Relaxed structures from a DFT study of Ni on Si's site at the C core of the basal 30° Shockley partial in SiC (P63mc)

They can include metastable forms and reference structures, such as a clean host or a free molecule. Learned potentials proposed many of the starting structures, and made any amorphous part.

The defect in the dipole's cell (C448NiSi447, charge +2), relaxed in r2SCAN:
896
Lattice="19.1785 -20.1684 -0.681 18.2296 20.1684 0.7312 0 0 12.3107" pbc="T T T"
Si 20.816 -2.2 0.134
C 15.361 -0.33 0.065
C 17.272 -17.957 0.189
Si 20.838 -17.332 0.195
C 20.889 -15.442 0.248
C 20.896 -5.352 0.243
Si 19.104 -4.729 0.23
C 19.05 -2.833 0.158
C 24.438 -2.796 0.189
Si 15.479 -2.222 0.189
Si 26.219 -2.156 0.212
Ni 11.841 0.269 0.162
C 15.554 -15.435 0.283
Si 19.115 -14.808 0.258
C 19.142 -12.913 0.289
C 24.499 -12.922 0.313
Si 15.587 -12.288 0.324
Si 20.926 -12.289 0.29
C 15.592 -10.403 0.324
C 20.932 -10.397 0.302
Si 17.369 -9.772 0.302
Si 22.713 -9.762 0.322
C 17.36 -7.878 0.285
C 22.705 -7.86 0.317
Si 15.581 -7.262 0.3
Si 20.917 -7.244 0.284
C 15.557 -5.373 0.273
Si 13.777 -4.757 0.315
Si 24.473 -4.699 0.279
C 13.722 -2.856 0.28
C 13.806 -12.904 0.364
C 10.257 -10.392 0.429
C 26.287 -10.402 0.382
Si 12.037 -9.776 0.376
Si 28.07 -9.769 0.447
C 12.033 -7.892 0.359
Si 10.254 -7.288 0.418
Si 26.284 -7.215 0.39
C 10.252 -5.408 0.428
C 26.28 -5.301 0.358
Si 10.26 -2.371 0.43
C 28.066 -7.856 0.473
Si 8.478 -4.794 0.511
Si 29.895 -4.705 0.537
C 10.325 -0.51 0.496
C 31.672 -5.35 0.592
C 8.49 -2.906 0.57
C 29.936 -2.8 0.594
C 3.23 -2.842 0.669
Si 5.01 -2.22 0.659
Si 31.754 -2.196 0.683
C 5.102 -0.324 0.753
C 31.871 -0.298 0.828
Si 3.338 0.314 0.777
Si 8.647 0.303 0.768
Si 35.424 0.321 0.835
Si 30.147 0.358 0.892
C 3.432 2.203 0.874
Si 7.037 2.811 0.947
C 8.836 2.152 1.005
C 30.207 2.245 1.02
Si 33.745 2.847 0.957
C 7.085 4.697 0.997
Si 5.298 5.346 0.965
Si 7.109 7.863 1.039
Si 28.493 2.968 1.144
Si 10.692 5.292 1.116
Si 32.022 5.376 1.067
C 10.688 7.207 1.119
C 12.485 4.656 1.233
C 28.486 4.817 1.164
Si 26.708 5.422 1.244
C 26.708 7.296 1.234
Si 12.47 7.852 1.198
Si 28.487 7.905 1.174
C 12.463 9.752 1.21
Si 24.926 10.399 1.23
C 24.93 12.281 1.227
Si 12.473 12.921 1.244
C 24.993 2.258 1.322
Si 12.518 2.739 1.344
C 23.18 4.755 1.323
Si 16.076 5.351 1.319
Si 21.401 5.376 1.341
C 16.052 7.245 1.276
C 21.383 7.266 1.308
Si 17.828 7.878 1.3
Si 23.152 7.898 1.285
C 17.817 9.766 1.29
C 23.149 9.777 1.267
Si 14.248 10.389 1.257
Si 19.596 10.4 1.292
C 14.252 12.291 1.279
C 19.604 12.293 1.301
Si 17.827 12.915 1.307
Si 23.159 12.91 1.273
C 17.854 14.805 1.339
C 23.178 14.795 1.305
Si 16.083 15.438 1.336
Si 21.413 15.433 1.34
C 14.334 2.178 1.411
C 19.701 2.215 1.426
Si 17.913 2.838 1.421
Si 23.213 2.871 1.375
C 17.863 4.725 1.352
C 16.134 17.334 1.397
Si 17.926 17.964 1.417
C 23.35 -0.297 1.534
Si 19.8 0.321 1.532
Si 25.068 0.37 1.457
C 18.005 19.859 1.495
C 18.047 -0.323 1.564
Si 14.445 0.292 1.584
C 19.934 -17.959 1.719
Si 18.17 -17.328 1.737
C 16.387 -2.847 1.727
C 21.731 -2.821 1.695
Si 18.146 -2.212 1.682
Si 23.501 -2.185 1.693
C 18.217 -15.439 1.791
Si 16.449 -14.804 1.822
Si 21.79 -14.811 1.797
C 21.818 -12.914 1.828
Si 18.253 -12.29 1.833
C 18.26 -10.402 1.839
Si 20.039 -9.768 1.838
C 14.698 -7.886 1.849
C 20.03 -7.871 1.824
Si 18.248 -7.254 1.817
C 18.224 -5.365 1.78
C 23.581 -5.333 1.819
Si 16.44 -4.743 1.793
Si 21.781 -4.719 1.776
C 27.2 -2.73 1.823
Si 12.836 -2.29 1.846
C 12.68 -0.425 1.796
C 16.471 -12.913 1.853
Si 12.925 -12.277 1.913
Si 23.604 -12.291 1.85
C 12.928 -10.4 1.907
C 23.609 -10.394 1.868
Si 14.705 -9.776 1.868
Si 25.392 -9.76 1.912
C 25.387 -7.847 1.918
Si 12.918 -7.28 1.887
Si 23.596 -7.232 1.86
C 12.902 -5.394 1.875
Si 27.188 -4.667 1.905
Si 9.364 -9.777 1.976
C 9.363 -7.9 1.964
Si 7.588 -7.281 2.027
Si 28.966 -7.227 2.03
C 28.974 -5.318 2.046
Si 11.121 -4.802 1.968
C 11.088 -2.898 2.003
C 7.597 -5.403 2.055
Si 5.836 -4.752 2.114
Si 7.653 -2.258 2.149
Si 29.038 -2.176 2.129
Si 32.582 -4.724 2.155
C 5.874 -2.857 2.178
C 32.631 -2.824 2.221
Si 2.352 -2.208 2.219
Si 34.433 -2.202 2.262
C 7.774 -0.36 2.273
C 2.429 -0.312 2.294
Si 0.672 0.32 2.315
Si 5.995 0.3 2.31
C 29.228 -0.287 2.409
C 34.518 -0.306 2.36
Si 32.763 0.332 2.393
Si 4.337 2.828 2.434
Si 27.609 0.549 2.491
C 6.119 2.184 2.452
C 32.846 2.219 2.491
C 4.392 4.718 2.488
Si 9.779 2.739 2.63
Si 31.101 2.867 2.562
C 9.79 4.65 2.626
C 31.126 4.75 2.612
Si 7.997 5.316 2.561
C 8.007 7.225 2.583
Si 9.792 7.85 2.649
C 27.606 2.359 2.701
Si 29.372 5.418 2.694
C 13.372 7.221 2.747
C 29.376 7.292 2.703
C 9.787 9.755 2.675
Si 11.569 10.392 2.74
Si 25.834 2.928 2.834
C 25.825 4.792 2.801
Si 13.392 5.317 2.785
Si 24.049 5.401 2.847
C 18.72 7.255 2.845
C 24.042 7.283 2.822
Si 15.153 7.864 2.802
Si 20.492 7.887 2.844
Si 25.816 7.904 2.779
C 15.142 9.757 2.802
C 20.485 9.771 2.829
C 25.815 9.777 2.761
Si 16.925 10.394 2.826
Si 22.261 10.404 2.811
C 11.569 12.3 2.768
C 16.931 12.291 2.841
C 22.268 12.292 2.813
Si 15.153 12.915 2.827
Si 20.495 12.916 2.84
C 11.602 2.116 2.888
C 22.353 2.23 2.932
Si 15.238 2.82 2.941
C 15.189 4.708 2.855
C 20.526 4.736 2.891
Si 18.744 5.363 2.884
C 15.178 14.808 2.859
C 20.519 14.803 2.872
Si 18.751 15.436 2.888
C 18.799 17.331 2.945
C 26.045 -0.255 3.019
C 17.035 2.203 2.969
Si 20.572 2.85 2.951
C 15.398 -0.344 3.123
C 20.697 -0.312 3.089
Si 17.148 0.31 3.081
Si 22.441 0.337 3.051
C 19.049 -2.834 3.236
Si 20.813 -2.201 3.213
C 17.271 -17.957 3.266
Si 20.834 -17.33 3.272
C 20.887 -15.44 3.326
Si 19.113 -14.808 3.336
C 15.57 -5.385 3.349
C 20.895 -5.353 3.321
Si 19.104 -4.731 3.308
C 24.445 -2.789 3.267
Si 15.497 -2.233 3.261
Si 26.231 -2.139 3.294
Si 11.776 0.236 3.32
C 15.553 -15.434 3.36
C 13.806 -12.905 3.441
C 19.14 -12.913 3.368
C 24.499 -12.921 3.391
Si 15.587 -12.289 3.4
Si 20.925 -12.288 3.368
C 15.594 -10.406 3.4
C 20.931 -10.397 3.379
Si 17.371 -9.775 3.379
Si 22.713 -9.763 3.401
C 12.034 -7.9 3.437
C 17.365 -7.882 3.361
C 22.705 -7.861 3.395
Si 15.587 -7.27 3.378
Si 20.918 -7.245 3.362
C 26.28 -5.301 3.435
Si 13.791 -4.782 3.397
Si 24.476 -4.695 3.357
C 13.758 -2.896 3.356
C 10.256 -10.393 3.506
C 26.287 -10.401 3.46
Si 12.037 -9.781 3.454
Si 28.07 -9.768 3.524
Si 10.251 -7.303 3.494
Si 26.284 -7.215 3.468
C 10.245 -5.435 3.506
C 28.066 -7.855 3.55
Si 8.475 -4.8 3.596
Si 29.893 -4.701 3.62
Si 10.229 -2.336 3.622
C 31.671 -5.348 3.67
C 8.474 -2.923 3.664
C 3.219 -2.844 3.744
C 29.93 -2.795 3.681
Si 4.995 -2.221 3.733
Si 31.747 -2.19 3.765
C 5.07 -0.325 3.815
Si 3.32 0.316 3.845
C 31.845 -0.293 3.916
Si 8.585 0.265 3.886
Si 35.424 0.322 3.911
Si 30.099 0.365 3.998
C 3.425 2.205 3.951
Si 7.031 2.809 4.03
Si 33.744 2.848 4.035
Si 5.297 5.348 4.043
C 8.81 2.14 4.093
C 30.201 2.245 4.101
C 7.081 4.699 4.076
Si 32.021 5.376 4.145
Si 7.109 7.864 4.117
C 10.211 -0.519 4.179
Si 28.476 2.935 4.236
C 28.482 4.801 4.242
Si 10.699 5.302 4.193
C 10.69 7.214 4.196
C 12.502 4.685 4.316
Si 26.708 5.418 4.322
C 26.708 7.294 4.311
Si 12.472 7.853 4.273
Si 28.486 7.905 4.251
C 12.465 9.753 4.286
C 23.149 9.777 4.344
Si 14.248 10.39 4.334
Si 24.925 10.398 4.307
C 24.929 12.28 4.304
Si 12.472 12.923 4.321
Si 23.158 12.908 4.349
C 24.992 2.261 4.397
Si 12.539 2.795 4.409
C 17.864 4.725 4.429
C 23.179 4.754 4.401
Si 16.076 5.35 4.395
Si 21.401 5.376 4.418
C 16.051 7.245 4.353
C 21.382 7.266 4.385
Si 17.827 7.877 4.377
Si 23.151 7.898 4.362
C 17.817 9.766 4.367
Si 19.596 10.4 4.369
C 14.252 12.292 4.356
C 19.604 12.293 4.378
Si 17.828 12.915 4.385
C 17.854 14.805 4.417
C 23.174 14.792 4.38
Si 16.083 15.438 4.414
Si 21.409 15.431 4.416
Si 25.093 0.373 4.523
C 14.358 2.188 4.484
C 19.703 2.215 4.505
Si 17.916 2.837 4.499
Si 23.215 2.87 4.451
C 16.133 17.334 4.473
Si 17.925 17.964 4.494
C 18.044 -0.322 4.647
C 23.354 -0.29 4.595
Si 19.797 0.321 4.611
C 18.004 19.86 4.573
Si 14.538 0.295 4.654
C 19.933 -17.959 4.798
Si 18.168 -17.328 4.815
C 16.391 -2.847 4.81
C 21.73 -2.82 4.772
Si 18.147 -2.211 4.763
Si 23.5 -2.178 4.767
C 12.853 -0.379 4.752
C 18.216 -15.439 4.87
Si 16.448 -14.805 4.9
Si 21.788 -14.809 4.875
C 16.47 -12.913 4.932
C 21.816 -12.912 4.906
Si 18.252 -12.29 4.912
Si 23.604 -12.291 4.928
C 18.26 -10.402 4.918
C 23.609 -10.394 4.946
Si 14.709 -9.782 4.946
Si 20.039 -9.768 4.916
C 14.708 -7.899 4.927
C 20.031 -7.872 4.903
Si 18.248 -7.255 4.895
Si 23.596 -7.232 4.937
C 18.225 -5.365 4.859
C 23.581 -5.334 4.895
Si 16.442 -4.744 4.873
Si 21.781 -4.718 4.853
C 27.194 -2.733 4.901
Si 12.879 -2.275 4.891
Si 12.925 -12.276 4.991
C 12.929 -10.4 4.986
Si 25.392 -9.759 4.99
C 9.362 -7.902 5.045
C 25.387 -7.847 4.996
Si 12.932 -7.298 4.966
C 12.93 -5.432 4.952
Si 11.157 -4.853 5.027
Si 27.187 -4.664 4.983
C 11.173 -3.022 5.032
Si 9.364 -9.778 5.056
Si 7.587 -7.283 5.107
Si 28.965 -7.227 5.107
C 7.589 -5.409 5.134
C 28.973 -5.319 5.125
Si 5.827 -4.758 5.191
Si 32.584 -4.724 5.232
Si 7.601 -2.254 5.218
Si 29.02 -2.152 5.216
C 5.843 -2.869 5.254
C 32.635 -2.826 5.295
Si 2.352 -2.208 5.298
Si 34.435 -2.202 5.338
C 7.611 -0.359 5.329
C 2.432 -0.312 5.377
C 34.524 -0.306 5.434
Si 0.672 0.319 5.395
Si 5.924 0.305 5.386
C 29.154 -0.26 5.499
Si 32.772 0.333 5.463
C 6.099 2.19 5.53
Si 4.33 2.835 5.513
C 32.847 2.221 5.567
Si 31.1 2.867 5.637
C 4.387 4.723 5.566
Si 8.001 5.315 5.635
Si 9.799 2.744 5.686
C 9.797 4.655 5.699
C 31.126 4.752 5.688
C 8.008 7.225 5.66
Si 9.792 7.853 5.726
C 27.587 2.371 5.778
Si 29.372 5.421 5.764
C 13.375 7.233 5.828
C 29.376 7.294 5.778
C 9.787 9.758 5.753
C 25.814 9.776 5.838
Si 11.569 10.393 5.817
C 11.569 12.301 5.845
C 10.249 -0.524 5.921
C 11.64 2.154 5.934
Si 25.833 2.933 5.906
C 15.191 4.715 5.936
C 25.82 4.798 5.88
Si 13.397 5.335 5.862
Si 24.047 5.403 5.924
C 18.72 7.256 5.923
C 24.04 7.284 5.899
Si 15.154 7.869 5.88
Si 20.492 7.886 5.922
Si 25.815 7.904 5.856
C 15.144 9.76 5.879
C 20.486 9.771 5.907
Si 16.926 10.396 5.904
Si 22.261 10.403 5.889
C 16.932 12.292 5.919
C 22.268 12.292 5.892
Si 15.154 12.915 5.905
Si 20.495 12.916 5.918
C 15.179 14.808 5.937
C 17.04 2.207 6.05
C 22.357 2.23 6.012
Si 15.243 2.828 6.015
Si 20.575 2.849 6.03
C 20.527 4.736 5.969
Si 18.745 5.363 5.962
C 20.518 14.803 5.951
Si 18.75 15.437 5.966
C 18.798 17.331 6.024
C 25.946 -0.285 6.06
Si 22.45 0.337 6.123
Si 27.587 0.554 6.137
C 15.417 -0.332 6.224
C 20.702 -0.311 6.169
Si 11.878 0.265 6.184
Si 17.157 0.314 6.177
C 17.271 -17.957 6.344
C 19.049 -2.833 6.317
C 24.429 -2.8 6.344
Si 15.501 -2.221 6.345
Si 20.814 -2.2 6.292
Si 20.834 -17.33 6.351
C 15.552 -15.435 6.438
C 20.887 -15.441 6.404
Si 19.113 -14.808 6.414
C 19.141 -12.913 6.446
Si 20.925 -12.288 6.446
C 17.364 -7.881 6.441
Si 20.918 -7.245 6.44
C 15.568 -5.379 6.429
C 20.896 -5.352 6.399
Si 19.104 -4.73 6.387
Si 24.471 -4.699 6.435
C 13.757 -2.873 6.432
Si 26.205 -2.143 6.359
C 13.806 -12.905 6.52
C 24.501 -12.924 6.468
Si 15.586 -12.289 6.48
C 15.594 -10.406 6.481
C 20.932 -10.397 6.458
C 26.287 -10.401 6.537
Si 12.038 -9.78 6.534
Si 17.371 -9.774 6.458
Si 22.713 -9.762 6.479
C 12.034 -7.899 6.517
C 22.705 -7.86 6.473
Si 15.586 -7.266 6.456
Si 26.284 -7.213 6.546
C 26.279 -5.299 6.514
Si 13.79 -4.766 6.47
Si 10.257 -2.334 6.499
C 10.257 -10.394 6.586
Si 28.07 -9.767 6.602
C 28.066 -7.854 6.628
Si 10.252 -7.298 6.575
C 10.248 -5.431 6.578
C 31.673 -5.349 6.747
Si 8.48 -4.792 6.659
Si 29.896 -4.701 6.693
C 8.491 -2.911 6.704
C 3.218 -2.844 6.826
C 29.938 -2.8 6.75
Si 4.993 -2.221 6.814
Si 31.755 -2.193 6.838
Si 8.669 0.242 6.774
C 5.064 -0.326 6.916
Si 3.32 0.315 6.939
C 31.879 -0.297 6.983
Si 35.423 0.322 6.99
C 3.424 2.205 7.031
Si 30.146 0.347 7.054
C 8.849 2.115 7.146
Si 7.048 2.791 7.094
Si 33.743 2.846 7.112
C 7.09 4.688 7.15
Si 5.301 5.341 7.119
C 30.202 2.243 7.175
Si 32.02 5.376 7.223
Si 7.11 7.864 7.193
Si 28.482 2.974 7.296
C 28.489 4.826 7.318
Si 10.699 5.307 7.268
C 10.69 7.217 7.274
Si 28.487 7.903 7.33
C 12.502 4.698 7.391
Si 26.709 5.423 7.398
C 16.052 7.249 7.431
C 26.707 7.297 7.389
Si 12.472 7.858 7.351
Si 23.152 7.898 7.441
C 12.465 9.756 7.365
C 17.818 9.767 7.445
C 23.148 9.776 7.423
Si 14.249 10.392 7.412
Si 19.597 10.401 7.448
Si 24.925 10.398 7.386
C 14.253 12.292 7.434
C 24.928 12.278 7.384
Si 12.473 12.923 7.399
Si 23.157 12.907 7.429
C 24.997 2.253 7.477
Si 12.538 2.81 7.468
Si 23.22 2.868 7.531
C 17.865 4.727 7.509
C 23.181 4.753 7.479
Si 16.078 5.355 7.472
Si 21.401 5.375 7.497
C 21.383 7.265 7.464
Si 17.828 7.879 7.455
C 19.604 12.294 7.457
Si 17.828 12.916 7.463
C 17.854 14.806 7.495
C 23.174 14.79 7.461
Si 16.082 15.438 7.492
Si 21.409 15.431 7.496
Si 25.07 0.355 7.604
C 14.349 2.197 7.559
C 19.706 2.216 7.584
Si 17.918 2.84 7.577
C 16.133 17.335 7.552
Si 17.925 17.964 7.574
C 18.052 -0.32 7.734
C 23.343 -0.297 7.69
Si 14.481 0.306 7.72
Si 19.804 0.322 7.696
C 18.005 19.859 7.654
Si 18.148 -2.209 7.845
Si 23.498 -2.184 7.848
C 12.73 -0.352 7.78
C 19.934 -17.959 7.877
Si 18.169 -17.329 7.893
C 18.216 -15.44 7.947
C 18.223 -5.363 7.938
Si 21.78 -4.719 7.932
C 16.388 -2.841 7.894
C 21.728 -2.822 7.853
Si 12.84 -2.237 7.948
Si 16.449 -14.805 7.978
Si 21.792 -14.813 7.952
C 16.471 -12.913 8.01
C 21.818 -12.915 7.983
Si 18.253 -12.289 7.99
Si 23.605 -12.292 8.005
C 18.26 -10.401 7.996
C 23.609 -10.395 8.023
Si 14.705 -9.774 8.023
Si 20.038 -9.767 7.994
C 14.698 -7.885 8.004
C 20.03 -7.87 7.981
Si 12.92 -7.274 8.042
Si 18.247 -7.253 7.973
Si 23.596 -7.231 8.016
C 12.906 -5.389 8.027
C 23.58 -5.334 7.976
Si 16.44 -4.738 7.952
C 27.205 -2.72 7.973
Si 12.925 -12.276 8.07
C 12.928 -10.399 8.064
Si 9.364 -9.777 8.134
Si 25.392 -9.759 8.067
C 9.363 -7.9 8.123
C 25.387 -7.847 8.074
Si 11.129 -4.786 8.086
Si 27.191 -4.658 8.058
C 11.102 -2.89 8.074
Si 7.589 -7.279 8.182
Si 28.966 -7.225 8.185
C 7.597 -5.403 8.207
C 28.975 -5.317 8.201
Si 5.837 -4.753 8.265
Si 32.583 -4.724 8.31
C 5.873 -2.859 8.325
Si 7.653 -2.259 8.277
Si 29.051 -2.164 8.29
C 32.633 -2.825 8.376
Si 2.354 -2.208 8.378
Si 34.435 -2.202 8.418
C 7.789 -0.366 8.36
Si 6.013 0.294 8.44
C 2.432 -0.313 8.463
C 34.523 -0.306 8.517
Si 0.673 0.319 8.477
Si 32.769 0.33 8.548
Si 27.637 0.55 8.509
C 29.274 -0.293 8.596
C 6.124 2.18 8.601
C 32.847 2.219 8.646
Si 4.343 2.825 8.585
C 4.394 4.716 8.642
Si 31.1 2.865 8.714
Si 7.999 5.316 8.709
C 8.007 7.225 8.737
Si 9.787 2.743 8.752
C 9.791 4.654 8.771
C 31.126 4.75 8.768
Si 29.373 5.42 8.848
Si 9.791 7.854 8.802
C 9.787 9.758 8.831
C 27.62 2.368 8.862
Si 13.397 5.34 8.935
C 13.375 7.237 8.906
C 29.376 7.294 8.861
Si 25.816 7.904 8.934
C 25.815 9.777 8.917
Si 11.569 10.393 8.895
C 11.569 12.301 8.923
C 11.623 2.172 8.992
Si 25.852 2.923 8.982
C 15.19 4.719 9.012
C 20.526 4.736 9.048
C 25.827 4.791 8.956
Si 18.744 5.363 9.041
Si 24.052 5.399 9.001
C 18.72 7.256 9.002
C 24.042 7.282 8.977
Si 15.155 7.87 8.959
Si 20.492 7.886 9
C 15.144 9.761 8.957
C 20.486 9.771 8.985
Si 16.926 10.396 8.982
Si 22.261 10.403 8.967
C 16.932 12.292 8.997
C 22.268 12.292 8.971
Si 15.153 12.915 8.983
Si 20.496 12.916 8.997
C 15.179 14.809 9.015
C 20.519 14.803 9.03
Si 18.751 15.437 9.045
C 17.035 2.209 9.126
C 22.357 2.23 9.09
Si 15.242 2.834 9.087
Si 20.574 2.85 9.109
C 18.799 17.331 9.103
C 26.061 -0.246 9.164
Si 17.141 0.318 9.249
Si 22.449 0.338 9.21
C 15.376 -0.325 9.29
C 20.702 -0.311 9.255
Si 11.818 0.309 9.268
C 17.272 -17.958 9.422
Si 20.84 -17.334 9.427
C 19.048 -2.832 9.397
C 24.448 -2.787 9.419
Si 15.483 -2.214 9.421
Si 20.814 -2.2 9.372
Si 26.235 -2.124 9.439
C 15.554 -15.435 9.516
C 20.89 -15.443 9.481
Si 19.115 -14.809 9.491
C 19.142 -12.914 9.523
C 24.5 -12.923 9.546
Si 20.926 -12.289 9.524
C 20.932 -10.397 9.535
Si 17.369 -9.771 9.535
C 17.359 -7.876 9.518
Si 15.58 -7.259 9.533
Si 20.917 -7.244 9.518
C 15.556 -5.368 9.506
C 20.895 -5.352 9.478
Si 13.775 -4.749 9.548
Si 19.103 -4.729 9.465
Si 24.478 -4.692 9.511
C 13.724 -2.839 9.505
C 13.807 -12.904 9.597
Si 15.587 -12.288 9.557
C 15.592 -10.403 9.557
C 26.287 -10.402 9.615
Si 12.037 -9.775 9.609
Si 22.713 -9.763 9.556
C 12.033 -7.891 9.592
C 22.704 -7.861 9.551
Si 10.254 -7.285 9.646
Si 26.285 -7.214 9.622
C 10.251 -5.408 9.649
C 26.282 -5.299 9.589
C 10.257 -10.391 9.664
Si 28.07 -9.768 9.68
C 28.067 -7.855 9.706
Si 8.477 -4.791 9.741
Si 10.236 -2.331 9.655
C 10.242 -0.503 9.65
C 31.673 -5.35 9.826
Si 29.895 -4.705 9.774
C 8.482 -2.916 9.798
C 29.937 -2.805 9.838
C 3.232 -2.841 9.901
Si 5.014 -2.222 9.886
Si 31.753 -2.191 9.922
C 5.121 -0.326 9.977
Si 3.348 0.312 10.007
Si 8.643 0.277 9.973
C 31.866 -0.295 10.079
Si 35.426 0.321 10.069
Si 30.123 0.356 10.134
C 3.436 2.201 10.107
C 8.826 2.143 10.227
Si 7.039 2.807 10.172
Si 33.745 2.847 10.189
C 7.084 4.696 10.227
Si 5.299 5.345 10.196
C 30.211 2.24 10.259
Si 10.695 5.304 10.341
Si 32.022 5.376 10.3
Si 7.109 7.863 10.27
Si 28.489 2.935 10.374
C 28.486 4.801 10.402
C 10.688 7.215 10.351
Si 12.472 7.854 10.431
Si 28.487 7.906 10.408
C 12.464 9.754 10.444
Si 12.536 2.813 10.521
C 12.498 4.7 10.466
Si 26.711 5.417 10.475
C 16.051 7.246 10.511
C 21.384 7.266 10.541
C 26.709 7.293 10.467
Si 17.827 7.878 10.534
Si 23.153 7.898 10.517
C 17.817 9.766 10.523
C 23.15 9.777 10.501
Si 14.249 10.39 10.49
Si 19.596 10.4 10.525
Si 24.926 10.4 10.463
C 14.253 12.291 10.512
C 19.604 12.293 10.534
C 24.93 12.282 10.46
Si 12.473 12.921 10.477
Si 17.828 12.916 10.541
Si 23.159 12.91 10.506
C 23.179 14.795 10.537
C 14.349 2.21 10.633
C 25.001 2.265 10.552
Si 23.22 2.87 10.606
C 17.862 4.726 10.587
C 23.182 4.754 10.556
Si 16.075 5.352 10.552
Si 21.402 5.376 10.574
C 17.854 14.806 10.573
Si 16.083 15.438 10.57
Si 21.414 15.433 10.573
C 16.134 17.334 10.631
Si 25.117 0.382 10.663
C 19.7 2.216 10.662
Si 17.912 2.839 10.657
Si 17.926 17.964 10.652
C 18.006 19.859 10.732
C 12.726 -0.313 10.844
C 18.035 -0.319 10.809
C 23.377 -0.289 10.76
Si 14.488 0.333 10.816
Si 19.794 0.322 10.772
C 21.736 -2.818 10.928
Si 18.14 -2.209 10.921
Si 23.508 -2.179 10.921
C 19.937 -17.961 10.953
Si 18.171 -17.33 10.97
C 18.217 -15.441 11.025
Si 21.791 -14.812 11.03
C 18.219 -5.362 11.015
C 23.583 -5.333 11.05
Si 16.434 -4.736 11.028
Si 21.783 -4.717 11.008
C 16.376 -2.839 10.968
Si 16.449 -14.805 11.055
C 16.471 -12.913 11.087
C 21.818 -12.914 11.061
Si 12.926 -12.275 11.147
Si 18.253 -12.289 11.067
Si 23.605 -12.291 11.083
C 12.928 -10.397 11.141
C 18.259 -10.4 11.073
C 23.609 -10.394 11.101
Si 14.706 -9.775 11.1
Si 20.038 -9.767 11.071
Si 25.393 -9.76 11.145
C 14.699 -7.887 11.081
C 20.028 -7.87 11.058
Si 12.923 -7.279 11.119
Si 18.245 -7.252 11.05
Si 23.597 -7.231 11.092
C 12.911 -5.398 11.104
Si 27.188 -4.665 11.136
C 27.197 -2.731 11.056
Si 12.828 -2.228 11.06
Si 9.366 -9.772 11.21
C 9.366 -7.89 11.199
C 25.388 -7.847 11.151
Si 11.137 -4.81 11.176
C 11.119 -2.935 11.18
Si 7.589 -7.279 11.261
Si 28.965 -7.228 11.263
C 7.597 -5.402 11.288
C 28.973 -5.322 11.28
Si 5.836 -4.752 11.346
Si 32.584 -4.726 11.387
C 5.873 -2.859 11.41
Si 7.645 -2.254 11.368
Si 29.025 -2.166 11.363
C 32.636 -2.828 11.453
Si 2.361 -2.208 11.454
Si 34.437 -2.202 11.495
C 7.761 -0.356 11.5
C 2.446 -0.313 11.532
Si 5.999 0.301 11.546
C 29.169 -0.268 11.641
C 34.527 -0.307 11.594
Si 0.68 0.318 11.55
Si 32.778 0.331 11.619
C 6.122 2.187 11.684
C 32.851 2.22 11.724
Si 4.341 2.828 11.666
C 4.393 4.718 11.72
Si 9.765 2.74 11.819
Si 31.106 2.868 11.789
C 31.128 4.752 11.845
Si 7.994 5.316 11.789
C 8.007 7.224 11.815
C 27.595 2.36 11.938
C 9.794 4.653 11.851
Si 29.374 5.421 11.919
C 29.377 7.294 11.935
Si 9.791 7.85 11.882
C 9.787 9.755 11.909
C 11.616 2.177 12.039
C 25.824 4.795 12.036
Si 13.389 5.322 12.021
C 13.371 7.225 11.987
Si 15.152 7.865 12.038
Si 25.817 7.905 12.011
C 15.142 9.758 12.035
C 25.817 9.779 11.994
Si 11.569 10.392 11.974
Si 22.262 10.404 12.044
C 11.569 12.3 12.001
C 22.269 12.293 12.047
Si 25.83 2.933 12.064
C 15.185 4.714 12.095
C 20.527 4.736 12.124
Si 18.744 5.363 12.118
Si 24.049 5.403 12.079
C 18.721 7.256 12.079
C 24.043 7.284 12.055
Si 20.493 7.887 12.077
C 20.486 9.772 12.062
Si 16.925 10.394 12.059
C 16.931 12.291 12.074
Si 15.153 12.914 12.061
Si 20.496 12.916 12.074
C 15.179 14.807 12.093
C 20.521 14.804 12.106
Si 18.752 15.437 12.122
Si 27.615 0.55 12.154
C 17.025 2.206 12.206
C 22.358 2.23 12.165
Si 15.23 2.831 12.176
Si 20.574 2.849 12.184
C 18.803 17.332 12.18
C 20.708 -0.311 12.323
C 25.99 -0.277 12.252
Si 17.129 0.313 12.331
Si 22.456 0.338 12.277
